Relaxed structures: Cmcm SrSn(010) on Im-3m Cr(100)

5 cells of SrSn(010) on 13 of Cr(100), with [101] along [012]; the film is strained by +1.9% and −2.7% in the plane and +0.4% along its normal. The learned potential PET-MAD placed the film on the substrate, for up to three pairs of terminations. DFT then relaxed up to 6 Å on each side of the interface, with the rest of the substrate held and the rest of the film rigid, and the same atoms of each slab alone.

The interface (104 Cr, 20 Sn and 20 Sr atoms), relaxed in r2SCAN+rVV10:
144
Lattice="2.9508 5.9016 0 -14.7539 8.8523 0 0 0 35.84" pbc="T T F"
Cr -1.475 1.475 6.798
Cr -7.377 4.426 6.798
Cr -4.426 4.426 6.798
Cr -1.475 4.426 6.798
Cr 1.475 4.426 6.798
Cr -10.328 7.377 6.798
Cr -7.377 7.377 6.798
Cr -4.426 7.377 6.798
Cr -1.475 7.377 6.798
Cr -13.279 10.328 6.798
Cr -10.328 10.328 6.798
Cr -7.377 10.328 6.798
Cr -10.328 13.278 6.798
Cr 0 0 8.273
Cr -2.951 2.951 8.273
Cr 0 2.951 8.273
Cr -8.852 5.902 8.273
Cr -5.902 5.902 8.273
Cr -2.951 5.902 8.273
Cr 0 5.902 8.273
Cr -11.803 8.852 8.273
Cr -8.852 8.852 8.273
Cr -5.902 8.852 8.273
Cr -2.951 8.852 8.273
Cr -11.803 11.803 8.273
Cr -8.852 11.803 8.273
Cr -1.475 1.475 9.748
Cr -7.377 4.426 9.748
Cr -4.426 4.426 9.748
Cr -1.475 4.426 9.748
Cr 1.475 4.426 9.748
Cr -10.328 7.377 9.748
Cr -7.377 7.377 9.748
Cr -4.426 7.377 9.748
Cr -1.475 7.377 9.748
Cr -13.279 10.328 9.748
Cr -10.328 10.328 9.748
Cr -7.377 10.328 9.748
Cr -10.328 13.278 9.748
Cr 0 0 11.224
Cr -2.951 2.951 11.224
Cr 0 2.951 11.224
Cr -8.852 5.902 11.224
Cr -5.902 5.902 11.224
Cr -2.951 5.902 11.224
Cr 0 5.902 11.224
Cr -11.803 8.852 11.224
Cr -8.852 8.852 11.224
Cr -5.902 8.852 11.224
Cr -2.951 8.852 11.224
Cr -11.803 11.803 11.224
Cr -8.852 11.803 11.224
Cr -1.474 1.474 12.704
Cr -4.433 4.421 12.705
Cr -1.476 4.423 12.692
Cr 1.48 4.429 12.71
Cr -10.325 7.381 12.704
Cr -7.376 7.374 12.704
Cr -4.431 7.373 12.72
Cr -1.48 7.373 12.702
Cr -13.277 10.33 12.705
Cr -10.326 10.334 12.695
Cr -7.373 10.33 12.702
Cr -4.429 10.324 12.715
Cr -10.325 13.284 12.707
Cr -2.953 2.94 14.161
Cr 0.005 2.95 14.171
Cr -8.849 5.907 14.189
Cr -5.911 5.89 14.191
Cr -2.958 5.893 14.166
Cr 0 5.9 14.161
Cr -5.906 8.846 14.198
Cr -2.964 8.838 14.199
Cr -14.747 8.857 14.195
Cr -11.796 8.861 14.175
Cr -8.852 8.858 14.162
Cr -11.796 11.815 14.172
Cr -8.848 11.821 14.172
Cr -1.474 4.414 15.64
Cr -10.318 10.352 15.648
Cr -1.466 1.473 15.683
Cr -4.442 4.398 15.67
Cr 1.489 4.439 15.691
Cr -10.311 7.405 15.688
Cr -7.386 7.373 15.682
Cr -4.448 7.364 15.728
Cr -1.486 7.359 15.676
Cr -13.265 10.337 15.678
Cr -4.445 10.307 15.72
Cr -7.373 10.355 15.652
Cr -10.313 13.294 15.7
Cr -2.984 5.846 17.047
Cr -0.001 5.9 17.05
Cr -2.944 2.928 17.055
Cr 0.02 2.963 17.087
Cr -5.938 5.851 17.13
Cr -11.755 8.874 17.103
Cr -8.8 8.936 17.054
Cr -11.791 11.811 17.086
Cr -8.822 11.819 17.103
Cr -8.871 5.915 17.182
Cr -2.949 8.814 17.208
Cr -14.72 8.877 17.217
Cr -5.978 8.867 17.206
Sn -4.175 4.232 19.072
Sn 1.243 4.498 19.078
Sn -4.724 7.269 19.091
Sn -12.978 10.265 19.091
Sn -7.477 10.452 19.173
Sr -1.635 6.441 19.743
Sr -1.339 2.083 19.834
Sr -9.853 8.136 19.803
Sr -10.399 12.61 19.825
Sr -7.237 4.583 20.022
Sn -4.504 4.116 22.149
Sn -6.955 9.16 22.122
Sn -13.007 10.893 22.071
Sn -0.381 7.285 22.611
Sn -11.862 8.003 22.578
Sr -3.932 7.566 22.745
Sr 2.512 5.472 22.874
Sr -8.814 6.396 23.138
Sr -9.827 10.608 23.139
Sr -1.341 4.006 23.163
Sr -5.12 5.027 25.818
Sr -0.399 6.798 25.818
Sr -11.612 7.388 25.818
Sr -6.89 9.158 25.818
Sr -13.382 11.519 25.818
Sn -1.873 3.848 26.534
Sn -8.365 6.208 26.534
Sn -3.644 7.979 26.534
Sn -10.136 10.34 26.534
Sn -11.906 14.471 26.534
Sn -0.99 1.78 28.486
Sn -2.76 5.911 28.486
Sn -9.252 8.272 28.486
Sn -4.531 10.042 28.486
Sn -11.022 12.403 28.486
Sr -4.234 2.96 29.014
Sr 0.488 4.73 29.014
Sr -6.004 7.091 29.014
Sr -12.496 9.452 29.014
Sr -7.774 11.222 29.014

The strained slab of Cmcm SrSn(010) alone (20 Sn and 20 Sr atoms), relaxed in r2SCAN+rVV10:
40
Lattice="2.9508 5.9016 0 -14.7539 8.8523 0 0 0 22.4" pbc="T T F"
Sr -1.015 1.742 6.619
Sr -2.786 5.873 6.619
Sr -9.277 8.233 6.619
Sr -4.556 10.004 6.619
Sr -11.048 12.364 6.619
Sn -4.262 2.922 7.181
Sn 0.46 4.693 7.181
Sn -6.032 7.053 7.181
Sn -12.524 9.414 7.181
Sn -7.803 11.184 7.181
Sn -5.146 4.987 9.108
Sn -0.425 6.758 9.108
Sn -11.638 7.348 9.108
Sn -6.917 9.118 9.108
Sn -13.409 11.479 9.108
Sr -1.901 3.807 9.823
Sr -8.392 6.168 9.823
Sr -3.671 7.938 9.823
Sr -10.163 10.299 9.823
Sr -11.933 14.43 9.823
Sr -5.145 4.984 12.558
Sr -0.424 6.754 12.558
Sr -11.637 7.344 12.558
Sr -6.916 9.115 12.558
Sr -13.407 11.476 12.558
Sn -1.899 3.805 13.274
Sn -8.39 6.165 13.274
Sn -3.669 7.936 13.274
Sn -10.161 10.296 13.274
Sn -11.931 14.427 13.274
Sn -1.015 1.737 15.226
Sn -2.786 5.868 15.226
Sn -9.277 8.228 15.226
Sn -4.556 9.999 15.226
Sn -11.048 12.36 15.226
Sr -4.259 2.916 15.754
Sr 0.462 4.687 15.754
Sr -6.029 7.048 15.754
Sr -12.521 9.408 15.754
Sr -7.8 11.179 15.754
